Relaxed structures from a DFT study of the reaction Si-O + HF → Si-F + H-O of one molecule with one Si-O bond in porous organosilicate glass (SiCOH) with two methyl groups to three Si (modelled as Si27C18O45H54)

They can include metastable forms, forms that only their symmetry keeps from distorting, and reference structures, such as a clean host or a free molecule. Many lattices were held, and may come from another functional. Learned potentials proposed many of the starting structures, and made any amorphous part.

A cell of the film after the reaction (18 C, 1 F, 55 H, 45 O and 27 Si atoms), relaxed in r2SCAN+rVV10:
146
Lattice="12.8993 0.5674 -0.1927 0.5635 13.8189 0.6323 -0.2116 0.6282 13.1266" pbc="T T T"
H 8.137 2.782 0.291
Si 7.502 0.429 0.354
O 0.795 3.037 0.549
O 10.189 6.74 0.596
H 3.849 0.624 0.731
O 0.849 12.336 0.739
C 7.553 2.155 0.972
H 6.557 2.591 1.081
O 7.02 10.753 1.098
O 9.515 13.53 1.16
O 1.992 6.047 1.272
O 0.68 0.645 1.623
O 10.9 11.352 1.673
H 4.25 11.835 1.812
O 6.969 13.34 1.781
Si 0.431 2.212 1.881
H 8.048 2.186 1.948
O 12.427 6.641 1.982
O 11.783 3.08 2.089
Si 10.801 6.661 2.101
Si 10.542 12.851 2.204
Si 0.594 12.97 2.212
Si 6.652 11.813 2.273
O 11.893 13.723 2.268
H 0.997 8.776 2.354
Si 1.079 6.358 2.583
C 4.874 11.68 2.7
O 10.346 5.232 2.755
H 10.588 9.012 2.777
O 1.38 2.716 3.102
H 9.103 8.113 3.107
C 10.196 8.054 3.131
H 4.643 10.692 3.11
C 1.296 8.089 3.153
Si 11.119 3.932 3.309
H 2.34 11.644 3.341
H 2.336 8.299 3.418
H 4.606 12.432 3.449
H 0.732 10.94 3.539
O 7.6 11.461 3.549
C 1.289 11.882 3.515
O 9.888 12.791 3.679
H 7.006 2.91 3.822
O 1.514 5.305 3.751
H 0.674 8.296 4.03
O 10.078 3.003 4.108
H 5.448 2.143 4.174
Si 1.067 3.836 4.25
H 10.503 7.919 4.175
O 12.348 4.378 4.296
H 1.197 12.35 4.5
Si 8.602 12.264 4.55
C 6.399 2.461 4.613
H 12.474 1.181 4.801
H 11.743 13.869 4.978
O 7.778 13.548 5.113
H 6.179 3.245 5.347
H 2.169 0.383 5.395
Si 7.268 1.053 5.421
Si 10.261 2.041 5.425
H 9.719 10.308 5.503
O 1.842 3.477 5.605
O 8.823 1.385 5.731
C 12.088 14.557 5.755
C 9.189 11.177 5.905
H 3.721 1.004 5.989
C 2.677 0.818 6.263
H 8.351 10.819 6.51
H 9.873 11.72 6.566
O 10.653 2.995 6.675
H 12.285 13.987 6.67
Si 1.86 2.371 6.813
H 12.298 5.629 6.811
O 6.57 0.72 6.854
O 0.329 2.069 7.254
Si 11.893 3.362 7.653
H 3.24 13.893 7.7
C 12.112 5.184 7.793
H 7.922 3.397 7.92
H 0.749 10.347 8.029
O 2.633 3.051 8.067
H 11.219 5.657 8.215
Si 6.495 1.422 8.319
O 5.085 2.217 8.423
H 1.516 11.899 8.406
H 8.855 2.076 8.62
C 7.886 2.581 8.649
H 0.06 4.851 8.639
C 1.217 10.933 8.826
O 11.545 2.696 9.093
H 2.122 10.41 9.148
Si 3.739 2.691 9.197
F 11.703 12.557 9.475
H 7.763 3.021 9.646
H 4.377 5.017 9.588
Si 12.958 11.741 10.037
O 7.068 14.034 10.043
O 3.188 1.448 10.1
C 4.067 4.181 10.223
H 9.415 5.999 10.243
O 12.42 10.314 10.59
Si 11.943 2.669 10.657
H 3.17 4.487 10.772
H 4.867 3.998 10.948
H 8.416 7.259 10.983
O -0.066 0.787 11.145
O -0.019 3.422 11.137
H 3.541 7.386 11.133
H 7.182 9.316 11.095
C 9.072 6.411 11.197
O 0.753 11.992 11.431
H 9.857 1.737 11.505
H 9.786 3.51 11.462
O 11.281 8.165 11.546
H 9.986 12.696 11.642
Si 6.856 13.665 11.587
C 10.426 2.654 11.697
H 8.475 5.645 11.704
O 6.932 1.023 11.885
Si 12.301 9.37 11.893
H 5.668 9.804 11.871
O 7.629 12.27 11.868
O 1.169 5.617 12.032
O 5.293 13.496 11.957
C 6.717 9.557 12.056
Si 3.967 14.437 12.117
Si 10.49 6.923 12.245
C 3.504 7.239 12.216
O 10.755 12.456 12.174
O 2.745 13.399 12.345
Si 0.081 4.466 12.364
O 11.528 5.683 12.44
Si 1.137 13.252 12.352
H 4.161 6.401 12.467
O 0.854 8.221 12.475
H 3.9 8.138 12.697
H 6.755 8.664 12.69
H 4.439 2.418 12.797
H 10.647 2.681 12.771
Si 1.792 6.927 12.791
C 3.554 1.781 12.904
Si 7.572 10.967 12.858
H 2.677 2.435 12.951
O 11.74 10.221 13.163
O 9.122 10.583 13.174
Si 10.559 11.318 13.32

A cell of the film after the gas was taken out (18 C, 54 H, 45 O and 27 Si atoms), relaxed in r2SCAN+rVV10:
144
Lattice="12.8993 0.5674 -0.1927 0.5635 13.8189 0.6323 -0.2116 0.6282 13.1266" pbc="T T T"
H 8.219 2.711 0.068
O 0.879 2.909 0.474
H 3.881 0.426 0.638
O 10.2 6.674 0.604
C 7.661 2.1 0.785
O 1.13 12.299 0.821
H 6.655 2.517 0.891
Si 8.206 14.167 0.871
O 7.049 10.689 1.043
O 9.678 13.496 1.078
O 1.993 6.09 1.262
O 0.848 0.614 1.742
O 11.035 11.331 1.692
O 7.124 13.279 1.705
H 8.167 2.188 1.752
Si 0.555 2.189 1.876
H 4.36 11.812 1.888
O 12.44 6.658 2.003
O 11.905 3.046 2.088
Si 10.815 6.612 2.11
Si 6.78 11.768 2.226
Si 10.687 12.853 2.159
O 12.053 13.704 2.207
H 0.993 8.83 2.324
Si 0.768 12.94 2.271
Si 1.09 6.412 2.576
C 5.025 11.684 2.749
O 10.415 5.16 2.754
H 10.516 8.945 2.818
O 1.505 2.807 3.041
H 9.056 7.995 3.119
C 1.298 8.149 3.126
C 10.149 7.969 3.151
H 4.804 10.713 3.204
Si 11.229 3.887 3.309
H 2.338 8.364 3.387
H 2.439 11.56 3.425
O 7.793 11.405 3.452
H 4.799 12.464 3.483
H 0.805 10.923 3.632
C 1.398 11.842 3.599
O 10.016 12.843 3.627
H 7.285 2.811 3.711
O 1.558 5.382 3.751
H 0.679 8.359 4.004
H 5.679 2.183 4.121
O 10.217 2.939 4.126
Si 1.167 3.888 4.218
H 10.453 7.827 4.194
O 12.453 4.367 4.285
C 6.664 2.436 4.528
Si 8.748 12.235 4.475
H 12.629 1.156 4.63
H 1.33 12.322 4.578
H 11.929 13.781 4.899
H 2.411 0.516 5.138
O 7.87 13.473 5.057
H 6.527 3.256 5.242
Si 7.431 0.982 5.355
Si 10.427 1.917 5.392
H 9.962 10.318 5.397
O 1.975 3.531 5.554
C 12.29 14.489 5.648
O 9.007 1.209 5.676
C 9.384 11.15 5.811
H 3.931 1.059 5.872
C 2.873 0.861 6.069
H 8.566 10.736 6.407
H 10.036 11.72 6.48
H 12.581 13.938 6.548
Si 2.031 2.368 6.704
O 10.804 2.801 6.697
O 6.695 0.694 6.775
H 12.27 5.511 6.814
O 0.507 2.012 7.134
H 3.381 13.867 7.433
Si 12.071 3.214 7.622
C 12.177 5.042 7.798
H 8.029 3.34 7.926
O 2.794 3.014 7.981
Si 6.627 1.337 8.265
H 11.277 5.443 8.277
O 5.218 2.126 8.411
H 11.922 12.398 8.493
H 8.987 2.005 8.567
C 8.011 2.496 8.624
H 0.139 4.764 8.6
O 11.842 2.478 9.058
Si 3.859 2.625 9.141
H 10.297 12.373 9.212
C 11.328 12.712 9.357
H 11.331 13.807 9.387
H 7.889 2.895 9.637
H 4.521 4.941 9.57
O 7.217 13.904 9.937
O 3.249 1.392 10.015
C 4.181 4.103 10.188
H 9.527 5.847 10.267
Si 12.071 2.656 10.648
H 3.273 4.418 10.713
O 12.279 10.402 10.772
H 4.957 3.901 10.934
Si 12.037 12.019 10.899
H 8.474 7.082 10.972
O -0.008 3.489 11.062
H 7.398 9.143 11.148
H 9.807 3.433 11.199
C 9.153 6.259 11.209
H 3.625 7.357 11.151
O 0.113 0.904 11.405
H 9.954 1.676 11.379
C 10.465 2.631 11.545
O 11.317 8.066 11.548
O 0.566 12.14 11.453
Si 6.969 13.533 11.479
H 8.572 5.482 11.716
O 7.651 12.103 11.772
O 5.392 13.431 11.817
Si 12.305 9.283 11.945
H 5.847 9.537 11.897
O 1.244 5.582 12.049
Si 4.045 14.325 11.994
C 6.91 9.375 12.1
C 3.568 7.218 12.235
O 11.021 12.243 12.172
O 2.836 13.25 12.15
Si 10.536 6.83 12.273
Si 0.151 4.435 12.36
O 0.904 8.185 12.376
Si 1.243 13.261 12.394
O 7.635 14.695 12.41
O 11.611 5.636 12.534
H 4.217 6.381 12.506
H 10.606 2.746 12.627
H 3.958 8.12 12.715
C 3.586 1.614 12.829
H 4.459 2.271 12.758
Si 1.846 6.916 12.776
H 7.01 8.508 12.76
Si 7.656 10.876 12.84
H 2.695 2.249 12.89
O 9.208 10.594 13.234
O 11.766 9.998 13.317
Si 10.685 11.214 13.388

A cell of the film with the gas or its products, at a minimum along the reaction's path (18 C, 1 F, 55 H, 45 O and 27 Si atoms), relaxed in r2SCAN+rVV10:
146
Lattice="12.8993 0.5674 -0.1927 0.5635 13.8189 0.6323 -0.2116 0.6282 13.1266" pbc="T T T"
H 8.133 2.696 0.044
O 0.91 2.956 0.475
H 3.907 0.416 0.622
O 10.168 6.713 0.614
C 7.593 2.081 0.77
O 1.067 12.373 0.787
H 6.58 2.479 0.879
Si 8.17 14.144 0.867
O 7.016 10.653 1.039
O 9.652 13.502 1.091
O 1.89 6.06 1.254
O 0.832 0.662 1.735
H 8.104 2.185 1.733
O 11.071 11.375 1.69
O 7.098 13.243 1.7
Si 0.555 2.238 1.877
H 4.353 11.779 1.943
O 11.902 3.113 2.059
Si 10.75 6.659 2.136
O 12.373 6.759 2.077
Si 6.775 11.73 2.23
Si 10.681 12.884 2.168
O 12.025 13.77 2.214
H 1.036 8.862 2.298
Si 0.738 12.994 2.252
Si 1.044 6.448 2.595
O 10.382 5.192 2.763
H 10.32 8.983 2.796
C 5.032 11.641 2.792
O 1.493 2.847 3.054
H 8.911 7.963 3.103
C 10.004 7.996 3.147
C 1.346 8.184 3.099
H 4.819 10.666 3.241
Si 11.208 3.916 3.298
H 2.404 8.359 3.316
O 7.823 11.371 3.429
H 2.406 11.566 3.351
H 4.82 12.414 3.538
H 0.764 10.971 3.606
C 1.379 11.875 3.556
O 10.02 12.843 3.639
H 7.206 2.788 3.713
O 1.516 5.417 3.765
H 0.772 8.433 3.998
O 10.206 2.94 4.093
H 5.619 2.133 4.15
Si 1.139 3.921 4.237
H 10.301 7.894 4.196
O 12.424 4.387 4.287
C 6.608 2.397 4.54
Si 8.75 12.215 4.467
H 1.353 12.353 4.539
H 12.629 1.183 4.624
H 11.949 13.784 4.895
O 7.845 13.443 5.03
H 2.34 0.561 5.127
Si 7.413 0.946 5.337
H 6.473 3.208 5.263
Si 10.408 1.918 5.362
H 9.983 10.322 5.412
O 8.993 1.191 5.619
O 1.943 3.564 5.574
C 12.293 14.506 5.639
C 9.382 11.144 5.814
H 3.863 1.057 5.888
C 2.798 0.88 6.07
H 8.562 10.716 6.398
H 10.013 11.726 6.494
H 12.585 13.969 6.548
Si 1.99 2.398 6.725
O 10.757 2.799 6.676
H 12.104 5.532 6.733
O 6.716 0.628 6.769
O 0.462 2.068 7.162
H 3.281 13.874 7.419
Si 12.003 3.265 7.607
C 12.069 5.094 7.736
H 8.03 3.284 7.927
O 2.784 3.01 7.997
H 11.178 5.486 8.239
Si 6.614 1.285 8.251
O 5.202 2.075 8.349
H 0.052 4.868 8.478
H 11.864 12.408 8.474
H 8.97 1.95 8.593
C 7.994 2.444 8.628
Si 3.871 2.593 9.123
O 11.762 2.556 9.057
H 10.246 12.382 9.206
C 11.276 12.726 9.341
H 11.274 13.822 9.361
F 1.804 6.045 9.468
H 7.856 2.849 9.638
H 4.473 4.921 9.603
O 7.185 13.862 9.934
O 3.263 1.356 9.996
C 4.272 4.029 10.203
H 9.596 5.785 10.309
H 1.564 5.798 10.354
Si 12.041 2.695 10.64
H 5.157 3.818 10.815
O 12.263 10.435 10.764
O 12.832 4.114 10.877
H 3.44 4.261 10.874
H 8.498 7.027 10.925
Si 12.002 12.051 10.882
C 9.184 6.229 11.22
H 3.62 7.364 11.198
H 7.497 9.078 11.193
O 0.139 0.962 11.34
H 9.774 3.399 11.263
H 9.976 1.648 11.429
O 0.522 12.193 11.424
Si 6.947 13.489 11.477
C 10.466 2.616 11.586
O 11.289 8.106 11.556
H 8.603 5.464 11.744
O 7.631 12.06 11.768
O 5.372 13.384 11.825
Si 12.288 9.32 11.937
H 5.914 9.438 11.89
O 1.241 5.609 11.997
Si 4.038 14.3 11.984
C 6.975 9.313 12.125
O 2.81 13.246 12.147
O 10.992 12.268 12.161
Si 10.527 6.867 12.296
C 3.553 7.236 12.283
Si 0.135 4.466 12.375
O 0.885 8.206 12.363
Si 1.215 13.306 12.363
O 7.613 14.654 12.405
O 11.637 5.711 12.601
H 4.193 6.397 12.572
H 4.445 2.271 12.721
H 10.631 2.728 12.665
C 3.585 1.599 12.812
Si 1.82 6.949 12.789
H 3.939 8.141 12.761
H 7.086 8.464 12.806
H 2.685 2.218 12.885
Si 7.658 10.849 12.854
O 11.771 10.038 13.314
O 9.211 10.624 13.279
Si 10.688 11.251 13.395

A cell of the film with the gas or its products, at a minimum along the reaction's path (18 C, 1 F, 55 H, 45 O and 27 Si atoms), relaxed in r2SCAN+rVV10:
146
Lattice="12.8993 0.5674 -0.1927 0.5635 13.8189 0.6323 -0.2116 0.6282 13.1266" pbc="T T T"
O 0.968 2.639 0.267
O 10.213 6.512 0.393
C 3.292 9.13 0.416
H 4.175 0.43 0.494
Si 2.262 7.622 0.529
C 7.648 2.031 0.575
O 1.185 12.415 0.747
H 6.635 2.37 0.804
H 2.722 9.997 0.769
Si 8.268 14.067 0.763
O 6.943 10.622 0.905
H 4.197 9.052 1.025
O 9.756 13.466 1.047
H 8.279 2.228 1.448
O 11.156 11.321 1.611
O 7.198 13.189 1.623
Si 0.612 2.149 1.758
O 0.937 0.572 1.876
O 11.943 3.01 1.881
Si 10.601 6.508 1.972
O 1.629 7.447 1.998
H 4.412 11.892 1.996
O 12.201 6.789 2.106
Si 6.835 11.68 2.135
Si 10.774 12.821 2.116
Si 0.837 12.925 2.248
O 12.123 13.694 2.196
H 9.793 8.761 2.541
O 10.316 5.008 2.565
H 8.522 7.551 2.732
O 1.507 2.958 2.848
C 5.126 11.671 2.798
C 9.59 7.741 2.881
Si 11.197 3.775 3.11
Si 0.619 6.765 3.075
H 1.042 10.7 3.202
H 4.869 10.694 3.219
O 7.937 11.241 3.258
H 7.274 2.494 3.448
H 2.549 11.602 3.404
C 1.461 11.683 3.446
H 5.01 12.425 3.584
O 10.105 12.742 3.582
O 1.392 5.481 3.72
H 12.467 9.367 3.734
H 5.678 1.878 3.907
O 10.235 2.748 3.891
H 9.787 7.69 3.957
Si 1.085 3.939 4.082
O 12.374 4.31 4.114
C 13.07 8.563 4.171
C 6.662 2.166 4.292
Si 8.842 12.037 4.355
H 12.665 1.018 4.516
H 1.176 11.93 4.473
H 1.06 8.444 4.816
H 2.333 0.575 4.856
H 11.99 13.59 4.89
H 6.522 3.029 4.953
H 12.487 8.097 4.972
O 7.915 13.213 4.982
Si 7.459 0.777 5.198
Si 10.439 1.793 5.209
H 10.09 10.1 5.181
O 1.886 3.542 5.412
O 9.029 1.067 5.498
H 3.858 1.044 5.631
C 9.484 10.89 5.635
C 12.334 14.369 5.573
C 2.794 0.858 5.809
H 8.669 10.42 6.193
H 10.114 11.433 6.348
Si 1.988 2.347 6.528
O 10.781 2.753 6.471
H 12.63 13.909 6.521
H 12.285 5.454 6.648
O 0.484 1.981 7.017
H 3.281 13.825 7.125
O 7.296 14.35 7.258
Si 12.012 3.166 7.447
C 12.109 4.994 7.625
H 7.897 3.277 7.655
O 2.819 2.951 7.782
H 11.175 5.405 8.023
Si 6.632 1.202 8.099
O 5.16 1.861 8.227
H 12.921 5.282 8.3
H 8.932 2.05 8.389
C 7.926 2.478 8.403
H 12.153 12.356 8.446
O 11.722 2.419 8.867
Si 3.883 2.563 8.943
H 10.496 12.319 9.085
H 4.82 4.813 9.175
C 11.517 12.663 9.282
H 11.51 13.758 9.314
H 7.763 2.933 9.388
O 7.35 13.805 9.803
O 3.196 1.464 9.932
C 4.389 4.074 9.858
H 10.028 5.478 10.133
H 3.53 4.527 10.362
Si 11.963 2.533 10.463
H 5.146 3.84 10.616
H 8.847 6.713 10.601
O 12.693 3.963 10.729
O 12.372 10.338 10.731
Si 12.15 11.957 10.848
H 9.628 3.066 10.995
C 9.529 5.949 10.985
O 0.085 0.815 11.149
H 7.614 8.91 11.209
H 9.971 1.352 11.254
Si 7.004 13.422 11.323
C 10.376 2.363 11.37
O 11.416 8.005 11.436
H 8.928 5.19 11.496
O 0.688 12.018 11.474
O 7.528 11.921 11.593
O 5.415 13.472 11.591
O 1.54 5.137 11.661
H 6.011 9.15 11.918
Si 12.334 9.235 11.917
Si 4.092 14.373 11.871
Si 10.744 6.696 12.141
C 7.083 9.155 12.134
O 11.079 12.202 12.074
O 2.889 13.302 12.09
Si 0.299 4.257 12.188
H 2.024 5.734 12.249
Si 1.295 13.263 12.304
O 7.742 14.49 12.306
H 10.513 2.54 12.444
O 0.917 8.168 12.501
H 3.377 9.962 12.509
H 4.587 2.323 12.555
O 11.953 5.692 12.558
C 3.751 1.632 12.713
Si 7.63 10.79 12.756
H 2.856 2.237 12.885
H 7.825 3.263 12.876
H 7.295 8.367 12.863
O 11.696 9.935 13.248
O 9.184 10.71 13.224
Si 10.702 11.217 13.315
F 2.948 6.941 13.36

A cell of the film after the reaction (18 C, 1 F, 55 H, 45 O and 27 Si atoms), relaxed in r2SCAN+rVV10:
146
Lattice="12.8993 0.5674 -0.1927 0.5635 13.8189 0.6323 -0.2116 0.6282 13.1266" pbc="T T T"
O 0.972 2.701 0.243
F 3.377 6.521 0.405
O 10.181 6.481 0.405
H 4.185 0.507 0.517
C 3.04 9.307 0.457
C 7.753 2.022 0.63
Si 2.279 7.654 0.639
O 1.166 12.403 0.737
H 6.745 2.397 0.827
H 2.36 10.091 0.805
Si 8.321 14.073 0.767
O 7.015 10.63 0.887
H 3.959 9.372 1.049
O 9.8 13.423 1.003
H 8.355 2.168 1.533
O 11.209 11.298 1.592
O 7.251 13.193 1.625
Si 0.622 2.172 1.722
O 0.949 0.594 1.81
O 11.95 3.01 1.853
H 4.444 11.911 1.92
Si 10.609 6.477 1.975
O 12.22 6.732 2.072
O 1.633 7.453 2.099
Si 6.867 11.682 2.116
Si 10.802 12.794 2.098
Si 0.853 12.938 2.235
O 12.139 13.682 2.212
O 10.315 4.985 2.579
H 9.851 8.746 2.554
H 8.558 7.56 2.74
C 5.141 11.679 2.734
O 1.51 2.961 2.832
C 9.629 7.729 2.892
Si 11.199 3.742 3.097
Si 0.591 6.73 3.114
H 4.87 10.702 3.145
H 1.073 10.741 3.253
O 7.929 11.226 3.27
H 7.254 2.471 3.434
H 2.594 11.634 3.377
C 1.508 11.727 3.45
H 5.016 12.429 3.523
O 10.101 12.72 3.55
H 12.404 9.328 3.745
O 1.365 5.459 3.778
H 5.666 1.825 3.877
O 10.237 2.695 3.853
H 9.822 7.672 3.968
Si 1.079 3.902 4.092
O 12.37 4.256 4.118
C 12.959 8.502 4.204
C 6.638 2.136 4.273
Si 8.85 12.024 4.351
H 12.655 0.967 4.54
H 1.258 12.01 4.477
H 2.333 0.492 4.929
H 6.471 2.999 4.926
H 0.923 8.353 4.923
H 11.972 13.548 4.91
H 12.311 8.029 4.95
O 7.928 13.194 4.996
Si 7.448 0.768 5.199
Si 10.431 1.773 5.196
H 10.118 10.092 5.163
O 1.887 3.482 5.411
O 9.014 1.069 5.502
C 9.517 10.882 5.624
C 12.314 14.331 5.591
H 3.86 1.01 5.669
C 2.802 0.811 5.867
H 8.714 10.414 6.2
H 10.159 11.431 6.322
O 10.779 2.763 6.432
Si 1.98 2.31 6.55
H 12.593 13.877 6.547
H 12.313 5.443 6.664
O 0.471 1.948 7.028
H 3.312 13.799 7.21
O 7.28 14.365 7.262
Si 11.996 3.148 7.434
H 7.955 3.28 7.633
C 12.112 4.973 7.633
O 2.792 2.938 7.803
H 11.175 5.389 8.016
Si 6.633 1.244 8.094
O 5.182 1.952 8.216
H 12.914 5.245 8.326
H 8.956 2.03 8.376
C 7.961 2.485 8.386
H 12.389 12.172 8.447
O 11.668 2.392 8.841
Si 3.882 2.589 8.952
H 10.711 12.135 9.032
H 4.677 4.889 9.19
C 11.723 12.489 9.256
H 11.707 13.585 9.271
H 7.811 2.949 9.368
O 7.317 13.858 9.813
O 3.252 1.451 9.937
C 4.321 4.114 9.877
H 9.801 5.607 10.071
Si 11.968 2.471 10.429
H 3.458 4.512 10.421
H 5.119 3.922 10.603
H 8.732 6.912 10.61
O 12.8 3.845 10.691
O 12.532 10.201 10.794
Si 12.309 11.825 10.858
C 9.351 6.078 10.951
O 0.02 0.672 11.051
H 9.734 3.223 11.089
H 7.598 8.995 11.112
H 9.88 1.463 11.212
Si 7.028 13.464 11.341
C 10.402 2.41 11.386
H 8.691 5.348 11.429
O 11.445 7.92 11.476
O 0.837 11.892 11.504
O 1.323 5.293 11.635
O 7.606 11.98 11.595
O 5.446 13.471 11.656
H 6.024 9.228 11.887
Si 4.133 14.4 11.904
H 1.335 6.198 11.983
Si 12.39 9.115 11.985
O 11.206 12.109 12.047
Si 0.214 4.241 12.139
Si 10.641 6.652 12.124
C 7.104 9.211 12.065
O 2.917 13.351 12.147
Si 1.325 13.213 12.3
O 7.763 14.548 12.31
H 10.588 2.494 12.463
O 11.74 5.503 12.454
H 3.081 10.152 12.542
H 4.668 2.346 12.56
O 0.942 7.952 12.615
C 3.803 1.694 12.718
Si 7.692 10.815 12.726
H 7.328 8.393 12.757
H 2.929 2.337 12.857
H 7.989 3.26 12.966
O 9.25 10.688 13.179
O 11.75 9.865 13.286
Si 10.774 11.171 13.305

A cell of the film after the gas was taken out (18 C, 54 H, 45 O and 27 Si atoms), relaxed in r2SCAN+rVV10:
144
Lattice="12.8993 0.5674 -0.1927 0.5635 13.8189 0.6323 -0.2116 0.6282 13.1266" pbc="T T T"
H 8.183 2.708 0.062
O 0.865 2.904 0.462
H 3.887 0.438 0.635
O 10.17 6.679 0.595
C 7.642 2.094 0.788
O 1.101 12.322 0.808
H 6.635 2.504 0.91
Si 8.186 14.162 0.872
O 7.027 10.684 1.043
O 9.654 13.485 1.087
O 1.938 6.091 1.263
O 0.833 0.621 1.748
H 8.164 2.184 1.747
O 11.041 11.338 1.693
O 7.098 13.275 1.7
Si 0.536 2.196 1.87
H 4.341 11.813 1.904
O 12.393 6.685 2.026
O 11.884 3.052 2.072
Si 10.768 6.616 2.109
Si 6.763 11.764 2.226
Si 10.676 12.855 2.165
O 12.032 13.72 2.207
H 0.959 8.842 2.332
Si 0.747 12.951 2.265
Si 1.048 6.424 2.583
O 10.38 5.156 2.741
H 10.406 8.943 2.81
C 5.011 11.676 2.76
O 1.48 2.822 3.035
H 8.97 7.954 3.103
C 10.064 7.958 3.143
C 1.275 8.16 3.128
H 4.793 10.7 3.206
Si 11.2 3.885 3.295
H 2.32 8.37 3.373
O 7.784 11.406 3.447
H 2.409 11.54 3.397
H 4.789 12.448 3.503
H 0.767 10.932 3.626
C 1.375 11.84 3.583
O 10.011 12.834 3.636
H 7.274 2.818 3.715
O 1.517 5.393 3.757
H 0.671 8.373 4.017
H 5.667 2.198 4.132
O 10.191 2.93 4.107
Si 1.133 3.895 4.216
H 10.362 7.827 4.189
O 12.418 4.365 4.277
C 6.655 2.444 4.535
Si 8.733 12.237 4.475
H 12.621 1.164 4.636
H 1.329 12.323 4.563
H 11.923 13.786 4.9
O 7.856 13.483 5.043
H 2.383 0.532 5.118
H 6.526 3.263 5.252
Si 7.419 0.984 5.352
Si 10.41 1.922 5.383
H 9.923 10.318 5.426
O 1.935 3.534 5.555
C 12.279 14.497 5.649
O 8.996 1.207 5.675
C 9.35 11.159 5.826
H 3.902 1.059 5.865
C 2.842 0.865 6.056
H 8.523 10.76 6.421
H 10.002 11.73 6.495
H 12.565 13.948 6.553
Si 2.005 2.369 6.703
O 10.787 2.821 6.678
O 6.686 0.686 6.771
H 12.287 5.516 6.796
O 0.487 2.008 7.151
H 3.343 13.863 7.41
Si 12.047 3.228 7.616
C 12.18 5.054 7.782
H 8.026 3.325 7.907
O 2.782 3.015 7.971
Si 6.614 1.331 8.261
H 11.287 5.474 8.257
O 5.204 2.119 8.399
H 11.896 12.411 8.489
H 8.971 1.999 8.584
C 7.996 2.493 8.619
H 0.146 4.761 8.585
O 11.79 2.504 9.054
Si 3.848 2.628 9.13
H 10.276 12.374 9.215
C 11.305 12.719 9.357
H 11.299 13.814 9.389
H 4.511 4.947 9.542
H 7.861 2.91 9.624
O 7.204 13.901 9.936
O 3.237 1.402 10.013
C 4.18 4.111 10.167
H 9.542 5.809 10.271
Si 12.043 2.668 10.642
H 3.279 4.427 10.703
O 12.263 10.41 10.767
H 4.965 3.914 10.905
H 8.478 7.059 10.933
Si 12.022 12.027 10.895
O -0.042 3.505 11.054
H 9.776 3.418 11.227
C 9.153 6.242 11.199
H 3.633 7.36 11.19
H 7.424 9.133 11.161
O 0.1 0.917 11.376
H 9.948 1.664 11.402
O 0.552 12.148 11.444
O 11.292 8.077 11.543
Si 6.953 13.531 11.478
C 10.45 2.625 11.562
H 8.565 5.476 11.714
O 7.628 12.098 11.771
O 5.376 13.437 11.814
Si 12.287 9.288 11.938
H 5.86 9.502 11.896
O 1.238 5.581 12.041
Si 4.031 14.334 11.992
C 6.924 9.36 12.107
O 2.818 13.263 12.148
O 11.01 12.251 12.171
Si 10.521 6.835 12.27
C 3.554 7.223 12.272
Si 0.138 4.442 12.356
O 0.885 8.184 12.361
Si 1.224 13.275 12.382
O 7.622 14.69 12.41
O 11.608 5.655 12.548
H 10.605 2.74 12.642
H 4.196 6.385 12.558
H 4.441 2.29 12.744
C 3.575 1.624 12.826
Si 1.822 6.918 12.78
H 3.934 8.125 12.76
H 7.037 8.498 12.772
Si 7.644 10.875 12.844
H 2.68 2.25 12.895
O 9.197 10.612 13.246
O 11.755 10.004 13.312
Si 10.678 11.223 13.39
